Relaxed structures from a DFT study of the aqueous cleavage of the Ti-N bond of Ti(OOH)(OH)2-NHTi(OH)3 (a cluster model of titanium nitride in peroxide) by water; 3 further explicit waters, hydrolysis

They can include metastable forms and fragments. Learned potentials proposed many of the starting structures.

The reactants' complex (15 H, 1 N, 11 O and 2 Ti atoms, singlet), relaxed in B3LYP-D4 in a continuum of water:
29
pbc="F F F"
O 1.536 -0.564 -0.151
O 1.811 -1.09 1.178
Ti 0.651 0.38 1.534
O 1.809 1.765 1.468
O 0.327 0.265 3.323
N -0.761 1.571 0.462
Ti -1.133 1.138 -1.513
O 0.494 1.288 -2.419
O -1.727 -0.436 -1.417
O -2.375 2.333 -2.187
O -1.021 -0.99 1.208
O 2.221 2.905 -0.954
O 0.198 -2.375 -1.394
O -0.406 -3.648 1.045
H 1.007 -1.307 -0.629
H 2.009 2.259 0.626
H -0.164 -0.438 3.775
H -0.479 2.553 0.548
H 1.016 0.506 -2.659
H -1.65 1.489 0.971
H -3.303 2.106 -2.348
H -0.793 -1.949 1.279
H -1.417 -0.887 0.309
H 1.607 2.373 -1.516
H 1.913 3.82 -1.041
H -0.589 -1.792 -1.531
H -0.058 -2.974 -0.66
H 0.375 -3.991 1.508
H -1.1 -4.311 1.184

The products' complex (15 H, 1 N, 11 O and 2 Ti atoms, singlet), relaxed in B3LYP-D4 in a continuum of water:
29
pbc="F F F"
O 3.492 1.823 -1.606
O 2.746 2.414 -2.73
Ti 1.718 1.233 -1.692
O 2.048 0.126 -0.139
O 1.093 0.008 -2.94
N -1.103 -2.024 2.9
Ti -1.41 -0.741 1.143
O -1.194 0.731 2.161
O 0.027 -1.496 0.383
O -3.096 -1.451 0.973
O 0.262 2.199 -1.063
O -1.511 -0.792 -2.864
O -1.753 0.489 -0.539
O 1.365 1.561 2.108
H -1.141 -3.019 2.659
H 2.945 -0.194 0.039
H 1.647 -0.369 -3.642
H -1.811 -1.866 3.623
H -0.27 1.117 2.191
H -0.19 -1.86 3.335
H -3.256 -2.327 0.585
H 0.839 -0.936 0.177
H 0.331 2.965 -0.471
H -0.548 -0.577 -2.956
H -1.545 -1.754 -2.751
H -1.76 -0.021 -1.4
H -1.055 1.186 -0.671
H 1.481 2.499 1.897
H 1.649 1.077 1.291
